Relaxed structures: I4/mcm CoSn2(101) on I4/mmm Ba2ZrO4(001)

4 cells of CoSn2(101) on 6 of Ba2ZrO4(001), with [10-1] along [010]; the film is strained by +0.8% and −0.3% in the plane and −0.1% along its normal. The learned potential PET-MAD placed the film on the substrate, for up to three pairs of terminations. DFT then relaxed up to 6 Å on each side of the interface, with the rest of the substrate held and the rest of the film rigid, and the same atoms of each slab alone.

The interface (36 Ba, 24 Co, 72 O, 48 Sn and 18 Zr atoms), relaxed in r2SCAN+rVV10:
198
Lattice="8.3632 0 0 0 12.5449 0 0 0 44.8" pbc="T T F"
O 4.17 0.004 6.824
O 8.352 0.004 6.824
O 4.17 4.186 6.824
O 8.352 4.186 6.824
O 4.17 8.368 6.824
O 8.352 8.368 6.824
Ba 2.094 2.093 6.942
Ba 6.276 2.093 6.942
Ba 2.094 6.275 6.942
Ba 6.276 6.275 6.942
Ba 2.094 10.457 6.942
Ba 6.276 10.457 6.942
Zr 4.179 0.002 8.888
Zr 8.36 0.002 8.888
O 4.175 2.093 8.894
O 8.357 2.093 8.894
O 2.086 4.179 8.892
Zr 4.179 4.184 8.888
O 6.268 4.179 8.892
Zr 8.36 4.184 8.888
O 4.175 6.275 8.894
O 8.357 6.275 8.894
O 2.086 8.36 8.892
Zr 4.179 8.366 8.888
O 6.268 8.36 8.892
Zr 8.36 8.366 8.888
O 4.175 10.457 8.894
O 8.357 10.457 8.894
O 2.086 12.542 8.892
O 6.268 12.542 8.892
Ba 2.088 2.091 10.897
Ba 6.269 2.091 10.897
Ba 2.088 6.273 10.897
Ba 6.269 6.273 10.897
Ba 2.088 10.455 10.897
Ba 6.269 10.455 10.897
O 4.176 0.008 11.038
O 8.358 0.008 11.038
O 4.176 4.19 11.038
O 8.358 4.19 11.038
O 4.176 8.371 11.038
O 8.358 8.371 11.038
O 2.091 2.091 13.501
O 6.272 2.091 13.501
O 2.091 6.272 13.501
O 6.272 6.272 13.501
O 2.091 10.454 13.501
O 6.272 10.454 13.501
Ba 0 0 13.638
Ba 4.182 0 13.638
Ba 0 4.182 13.638
Ba 4.182 4.182 13.638
Ba 0 8.363 13.638
Ba 4.182 8.363 13.638
O 2.091 0 15.62
O 6.272 0 15.62
O 0 2.091 15.62
Zr 2.091 2.091 15.62
O 4.182 2.091 15.62
Zr 6.272 2.091 15.62
O 2.091 4.182 15.62
O 6.272 4.182 15.62
O 0 6.272 15.62
Zr 2.091 6.272 15.62
O 4.182 6.272 15.62
Zr 6.272 6.272 15.62
O 2.091 8.363 15.62
O 6.272 8.363 15.62
O 0 10.454 15.62
Zr 2.091 10.454 15.62
O 4.182 10.454 15.62
Zr 6.272 10.454 15.62
Ba 0 0 17.602
Ba 4.182 0 17.602
Ba 0 4.182 17.602
Ba 4.182 4.182 17.602
Ba 0 8.363 17.602
Ba 4.182 8.363 17.602
O 2.091 2.091 17.739
O 6.272 2.091 17.739
O 2.091 6.272 17.739
O 6.272 6.272 17.739
O 2.091 10.454 17.739
O 6.272 10.454 17.739
O 8.276 4.186 20.186
O 4.293 4.262 20.165
O 0.067 12.496 20.242
O 4.132 12.464 20.17
Ba 2.082 2.07 20.346
Ba 6.28 2.13 20.342
O 0.043 8.384 20.296
O 4.144 8.354 20.262
Ba 6.283 6.234 20.364
Ba 2.082 6.279 20.358
Ba 2.095 10.454 20.363
Ba 6.267 10.454 20.364
O 2.092 4.187 22.136
O 4.194 2.09 22.207
O 6.29 12.53 22.241
Zr 4.181 0.017 22.314
O 8.353 2.067 22.346
Zr 0.011 4.172 22.342
Zr 4.167 4.171 22.306
Zr 4.19 8.35 22.331
O 4.149 10.437 22.343
Zr 0 12.538 22.322
O 2.082 0.002 22.407
O 6.277 4.175 22.416
O 4.201 6.285 22.384
O 8.343 6.283 22.374
O 6.272 8.377 22.362
Zr 8.357 8.357 22.388
O 0.031 10.447 22.415
O 2.095 8.35 22.486
O 4.311 0.022 24.32
Ba 6.223 2.08 24.333
O 4.034 4.131 24.321
O 0.204 4.176 24.349
Ba 2.18 10.493 24.314
Ba 6.205 10.52 24.31
Ba 2.083 2.144 24.409
Ba 6.238 6.146 24.389
Ba 2.112 6.187 24.357
O 4.272 8.422 24.542
O 8.271 12.494 24.523
O 8.276 8.373 24.585
Sn 4.284 8.579 26.738
Sn 0.055 12.015 26.692
Sn 8.23 8.533 26.791
Sn 0.06 5.452 27.24
Sn 4.286 2.297 27.293
Co 6.422 10.274 27.516
Co 2.118 7.287 27.575
Co 2.014 0.972 27.651
Sn 7.963 2.249 27.715
Co 6.179 4.087 27.709
Sn 3.823 5.366 27.653
Sn 3.769 11.583 27.653
Sn 6.354 12.463 29.039
Sn 2.115 3.129 29.132
Sn 6.275 6.247 29.147
Sn 2.071 9.368 29.054
Co 3.908 0.953 29.578
Co 8.061 4.115 29.614
Co 3.856 7.231 29.633
Sn 5.582 9.263 29.713
Co 8.001 10.422 29.675
Sn 1.371 6.244 29.85
Sn 1.358 12.404 29.811
Sn 5.58 3.03 29.939
Sn 8.162 2 31.223
Sn 3.955 5.159 31.226
Sn 8.13 8.32 31.2
Sn 3.975 11.401 31.173
Co 5.635 0.975 31.599
Co 1.476 4.134 31.56
Co 5.654 7.253 31.575
Co 1.46 10.4 31.596
Sn 3.138 2.026 31.877
Sn 7.336 5.183 31.901
Sn 3.148 8.343 31.863
Sn 7.307 11.458 31.9
Sn 5.75 3.06 33.29
Sn 1.568 6.196 33.29
Sn 5.75 9.332 33.29
Sn 1.568 12.468 33.29
Co 7.409 0.971 33.592
Co 3.227 4.108 33.592
Co 7.409 7.244 33.592
Co 3.227 10.38 33.592
Sn 0.743 3.072 33.989
Sn 4.924 6.209 33.989
Sn 0.743 9.345 33.989
Sn 4.924 12.481 33.989
Sn 3.326 2.041 35.279
Sn 7.507 5.177 35.279
Sn 3.326 8.313 35.279
Sn 7.507 11.449 35.279
Co 0.815 0.963 35.583
Co 4.997 4.099 35.583
Co 0.815 7.235 35.583
Co 4.997 10.372 35.583
Sn 6.741 1.952 36.058
Sn 2.559 5.088 36.058
Sn 6.741 8.224 36.058
Sn 2.559 11.361 36.058
Co 2.648 1.031 37.476
Sn 0.854 2.878 37.547
Co 6.829 4.167 37.476
Sn 5.035 6.014 37.547
Co 2.648 7.303 37.476
Sn 0.854 9.15 37.547
Co 6.829 10.439 37.476
Sn 5.035 12.287 37.547
Sn 4.583 2.786 38.037
Sn 0.402 5.922 38.037
Sn 4.583 9.058 38.037
Sn 0.402 12.194 38.037

The strained slab of I4/mcm CoSn2(101) alone (24 Co and 48 Sn atoms), relaxed in r2SCAN+rVV10:
72
Lattice="8.3632 0 0 0 12.5449 0 0 0 24" pbc="T T F"
Sn 4.307 2.247 6.527
Sn 0.126 5.384 6.527
Sn 4.307 8.52 6.527
Sn 0.126 11.656 6.527
Sn 7.985 2.183 7.024
Sn 3.803 5.319 7.024
Sn 7.985 8.455 7.024
Sn 3.803 11.591 7.024
Co 2.023 0.913 7.06
Co 6.205 4.049 7.06
Co 2.023 7.186 7.06
Co 6.205 10.322 7.06
Sn 2.124 3.095 8.483
Sn 6.306 6.232 8.483
Sn 2.124 9.368 8.483
Sn 6.306 12.504 8.483
Co 3.877 0.962 8.987
Co 8.059 4.099 8.987
Co 3.877 7.235 8.987
Co 8.059 10.371 8.987
Sn 5.557 3.026 9.27
Sn 1.375 6.162 9.27
Sn 5.557 9.298 9.27
Sn 1.375 12.435 9.27
Sn 8.147 2.005 10.606
Sn 3.966 5.141 10.606
Sn 8.147 8.277 10.606
Sn 3.965 11.413 10.606
Co 5.65 0.964 10.97
Co 1.468 4.1 10.97
Co 5.65 7.237 10.97
Co 1.468 10.373 10.97
Sn 3.14 2.026 11.276
Sn 7.322 5.163 11.276
Sn 3.14 8.299 11.276
Sn 7.322 11.435 11.276
Sn 5.749 3.038 12.687
Sn 1.567 6.175 12.687
Sn 5.749 9.311 12.687
Sn 1.567 12.447 12.687
Co 7.408 0.95 12.99
Co 3.227 4.087 12.99
Co 7.408 7.223 12.99
Co 3.227 10.359 12.99
Sn 0.742 3.051 13.386
Sn 4.924 6.188 13.386
Sn 0.742 9.324 13.386
Sn 4.924 12.46 13.386
Sn 3.325 2.019 14.676
Sn 7.507 5.156 14.676
Sn 3.325 8.292 14.676
Sn 7.507 11.428 14.676
Co 0.814 0.942 14.98
Co 4.996 4.078 14.98
Co 0.814 7.214 14.98
Co 4.996 10.351 14.98
Sn 6.741 1.931 15.455
Sn 2.559 5.067 15.455
Sn 6.741 8.203 15.455
Sn 2.559 11.34 15.455
Co 2.647 1.01 16.873
Sn 0.853 2.857 16.944
Co 6.829 4.146 16.873
Sn 5.035 5.993 16.944
Co 2.647 7.282 16.873
Sn 0.853 9.129 16.944
Co 6.829 10.418 16.873
Sn 5.035 12.266 16.944
Sn 4.583 2.764 17.435
Sn 0.401 5.901 17.435
Sn 4.583 9.037 17.435
Sn 0.401 12.173 17.435
